Relaxed surfaces of Sr6PbO8 (Fm-3m)

Miller indices refer to the conventional cell with roughly a = 10.2 Å. A slab's termination, or an adsorbate's site, needn't be the most stable one. Unless it was free, the lattice is the bulk crystal's, which may come from another functional.

A (100) slab (16 O, 2 Pb and 12 Sr atoms), relaxed in r2SCAN with the first 15 atoms held:
30
Lattice="7.2175 0 0 0 7.2175 0 0 0 23.3709" pbc="T T F"
Sr 3.609 0 10.567
O 2.028 2.028 10.567
O 5.19 2.028 10.567
Sr 0 3.609 10.567
Pb 3.609 3.609 10.567
O 2.028 5.19 10.567
O 5.19 5.19 10.567
O 3.609 3.609 12.804
O 3.609 0 13.119
Sr 1.804 1.804 13.119
Sr 5.413 1.804 13.119
O 0 3.609 13.119
Sr 1.804 5.413 13.119
Sr 5.413 5.413 13.119
O 0 0 13.435
O 0 0 7.852
O 3.609 0 8.118
Sr 1.757 1.757 8.084
Sr 5.46 1.757 8.084
O 0 3.609 8.118
Sr 1.757 5.46 8.084
Sr 5.46 5.46 8.084
O 3.609 3.609 8.285
Pb 0 0 15.56
O 1.538 1.538 15.649
O 5.679 1.538 15.649
O 1.538 5.679 15.649
O 5.679 5.679 15.649
Sr 3.609 0 15.786
Sr 0 3.609 15.786

A (111) slab (32 O, 4 Pb and 24 Sr atoms), relaxed in r2SCAN:
60
Lattice="7.2175 0 0 0 12.5011 0 0 0 27.1861" pbc="T T F"
Sr 0.108 2.096 7.977
Sr 5.413 5.399 7.97
Sr 5.119 11.315 8.037
O 6.909 0.102 9.011
O 5.625 3.278 9.05
O 3.822 6.137 9.293
O 1.526 3.079 9.437
O 7.126 5.992 9.381
O 2.064 9.567 9.529
O 5.325 9.592 9.457
O 3.671 12.334 9.454
Sr 1.881 7.277 10.293
Sr 3.545 4.127 10.576
Sr 0.099 10.437 10.638
Sr 1.838 0.91 10.69
Pb 0.031 4.199 10.657
Sr 5.385 7.398 10.702
Pb 3.59 10.398 10.722
Sr 5.384 1.047 10.751
O 7.184 2.358 11.905
O 5.641 5.004 11.891
O 1.615 5.07 11.882
O 3.649 8.583 11.983
O 5.172 11.364 11.96
O 3.57 2.066 12.143
O 0.046 8.356 12.083
O 2.033 11.371 12.055
Sr 0.042 6.29 13.489
Sr 1.765 3.089 13.575
Sr 5.374 3.161 13.611
Sr 1.866 9.303 13.559
Sr 5.475 9.449 13.627
Sr 3.651 12.462 13.697
O 7.179 4.185 15.043
O 5.642 7.381 15.131
O 3.654 10.396 15.103
O 1.563 7.388 15.226
O 0.041 10.168 15.203
O 2.032 1.246 15.295
O 5.224 1.18 15.304
O 3.575 3.892 15.281
Sr 1.775 5.204 16.435
Pb 3.64 2.052 16.529
Sr 5.447 5.34 16.496
Sr 3.708 8.315 16.548
Pb 7.199 8.354 16.464
Sr 1.777 11.354 16.484
Sr 7.153 2.124 16.61
Sr 5.49 11.474 16.893
O 5.134 3.172 17.75
O 0.062 6.417 17.732
O 1.716 9.16 17.729
O 5.673 9.185 17.657
O 3.518 0.258 17.806
O 0.213 0.114 17.893
O 2.016 2.973 18.136
O 3.3 6.149 18.175
Sr 1.51 7.437 19.15
Sr 1.804 0.852 19.216
Sr 3.717 4.154 19.209

A (210) slab (40 O, 5 Pb and 30 Sr atoms), relaxed in r2SCAN with the first 30 atoms held:
75
Lattice="10.2071 0 0 -5.1035 11.4119 0 0 0 26.0941" pbc="T T F"
O 5.104 3.565 10.982
Sr 2.552 3.424 11.265
Sr 7.655 3.424 11.265
O -2.236 9.13 11.265
Pb 0 9.13 11.265
O 2.236 9.13 11.265
O 0 3.282 11.547
O 0 11.13 12.265
Sr 2.552 0 12.406
Sr 7.655 0 12.406
O -2.552 5.706 12.406
Sr 0 5.706 12.406
O 2.552 5.706 12.406
Sr 5.104 5.706 12.406
O 0 0.282 12.547
O 0 8.129 13.265
Pb 0 2.282 13.547
O 2.236 2.282 13.547
O 7.971 2.282 13.547
Sr -2.552 7.988 13.547
Sr 2.552 7.988 13.547
O 5.104 7.847 13.829
O 0 4.283 14.547
Sr 2.552 4.565 14.688
Sr 7.655 4.565 14.688
O -2.552 10.271 14.688
Sr 0 10.271 14.688
O 2.552 10.271 14.688
Sr 5.104 10.271 14.688
O 5.104 4.847 14.829
Sr 2.309 2.639 7.843
Sr 7.898 2.639 7.843
Sr 5.104 8.139 7.848
O 5.104 2.667 7.914
Sr 0 8.119 7.917
O 0 2.369 7.952
O -2.514 8.163 7.969
O 2.514 8.163 7.969
O 5.104 10.22 8.902
O 2.928 4.549 9.055
Pb 5.104 4.464 9.058
O 7.279 4.549 9.055
Sr -2.669 10.227 9.1
Sr 2.669 10.227 9.1
O 0 10.154 9.221
O 5.104 6.529 9.741
Sr 0 1.117 10.004
Sr 5.104 1.141 9.986
O 2.567 1.227 9.964
O 7.64 1.227 9.964
Sr -2.529 6.809 9.97
Sr 2.529 6.809 9.97
O 0 7.158 10.196
O 0 1.241 15.578
Sr 2.532 1.211 15.903
Sr 7.675 1.211 15.903
O -2.837 6.867 15.929
O 2.837 6.867 15.929
Pb 5.104 6.855 15.92
O 5.104 1.06 16.091
O 5.104 8.898 16.736
O 2.559 3.516 16.874
Sr 5.104 3.5 16.903
O 7.648 3.516 16.874
O 0 9.311 16.933
Sr 0 3.366 16.962
Sr -2.61 9.134 16.955
Sr 2.61 9.134 16.955
O 5.104 5.746 17.807
Pb 0 11.209 17.858
Sr -2.346 5.607 18.019
Sr 2.346 5.607 18.019
O -2.011 11.306 18.095
O 2.011 11.306 18.095
O 0 5.316 18.22

A (311) slab (64 O, 8 Pb and 48 Sr atoms), relaxed in r2SCAN with the first 46 atoms held:
120
Lattice="12.5011 0 0 4.167 13.8205 0 0 0 27.7102" pbc="T T F"
O 12.759 2.04 11.642
O 13.672 5.068 11.642
O 14.842 8.95 11.642
O 15.755 11.978 11.642
Pb 2.084 3.141 12.316
Sr 8.334 3.141 12.316
Sr 3.125 6.596 12.316
Sr 9.376 6.596 12.316
Pb 4.167 10.051 12.316
Sr 10.418 10.051 12.316
Sr 5.209 13.506 12.316
Sr 11.459 13.506 12.316
O 2.996 1.214 12.991
O 3.909 4.242 12.991
O 5.08 8.124 12.991
O 5.993 11.152 12.991
O 10.418 4.397 13.086
O 12.501 11.308 13.086
O 9.247 0.981 13.371
O 11.331 7.891 13.371
Sr 5.209 2.199 13.855
Sr 11.459 2.199 13.855
Sr 12.501 5.654 13.855
Sr 7.292 9.109 13.855
Sr 13.543 9.109 13.855
Sr 14.585 12.564 13.855
O 1.171 3.416 14.339
O 3.254 10.327 14.339
O 0 0 14.624
O 2.084 6.91 14.624
O 6.508 0.155 14.72
O 7.421 3.183 14.72
O 8.592 7.066 14.72
O 9.505 10.093 14.72
Sr 2.084 1.256 15.394
Pb 8.334 1.256 15.394
Sr 3.125 4.712 15.394
Sr 9.376 4.712 15.394
Sr 4.167 8.167 15.394
Pb 10.418 8.167 15.394
Sr 5.209 11.622 15.394
Sr 11.459 11.622 15.394
O 10.16 2.357 16.068
O 11.331 6.24 16.068
O 12.243 9.268 16.068
O 13.414 13.15 16.068
Sr 10.81 2.384 7.792
Sr 5.499 5.854 7.809
Sr 12.913 9.279 7.817
O 14.07 7.337 8.148
O 11.836 0.489 8.262
O 12.561 3.605 8.621
O 6.585 3.944 8.59
O 7.42 6.871 8.608
O 14.66 10.513 8.623
O 5.447 0.044 8.723
O 8.771 10.68 8.696
Sr 7.267 1.461 9.203
Sr 1.778 5.206 9.168
Sr 9.385 8.437 9.213
Sr 3.935 12.174 9.166
Sr 1.211 1.541 9.263
Pb 8.281 5.017 9.431
Sr 3.23 8.542 9.36
Pb 10.297 11.954 9.362
O 9.279 3.091 9.675
O 11.432 9.956 9.688
O 4.315 6.217 9.808
O 10.037 6.07 9.957
O 12.109 12.992 9.978
O 6.144 13.197 10.141
O 3.037 2.922 10.293
O 5.151 9.729 10.316
Sr 7.212 11.058 10.613
Sr 4.113 0.543 10.722
Sr 11.492 4.081 10.731
Sr 13.539 11.092 10.703
Sr 5.143 4.03 10.806
Sr 6.272 7.556 10.859
O 7.382 5.259 11.368
O 9.459 12.169 11.371
O 6.304 1.901 11.49
O 8.376 8.725 11.49
O 4.128 2.559 16.22
O 6.18 9.386 16.219
O 5.079 5.943 16.349
O 7.187 12.863 16.334
Sr 7.274 7.247 16.848
Sr 6.278 3.684 16.901
Sr 5.22 0.212 16.999
Sr 11.488 0.319 16.982
Sr 13.551 7.33 17.006
Sr 8.432 10.692 17.095
O 7.416 1.601 17.423
O 9.42 8.442 17.39
O 10.511 11.871 17.574
O 1.236 1.194 17.73
O 3.347 8.087 17.756
O 8.172 5.061 17.891
O 4.344 12.096 17.976
O 2.284 5.198 18.081
Pb 4.203 6.234 18.29
Sr 10.338 6.391 18.348
Pb 6.361 13.145 18.338
Sr 12.377 13.255 18.436
Sr 3.087 2.721 18.504
Sr 9.738 2.784 18.529
Sr 5.18 9.702 18.498
Sr 11.764 9.828 18.563
O 3.814 0.538 18.985
O 6.929 11.238 19.014
O 10.278 0.528 19.094
O 5.026 4.401 19.117
O 5.952 7.3 19.107
O 12.346 7.422 19.083
O 13.339 11.326 19.437
O 11.056 4.483 19.577
Sr 6.99 5.388 19.898
Sr 13.07 5.434 19.928
Sr 15.27 12.355 19.877
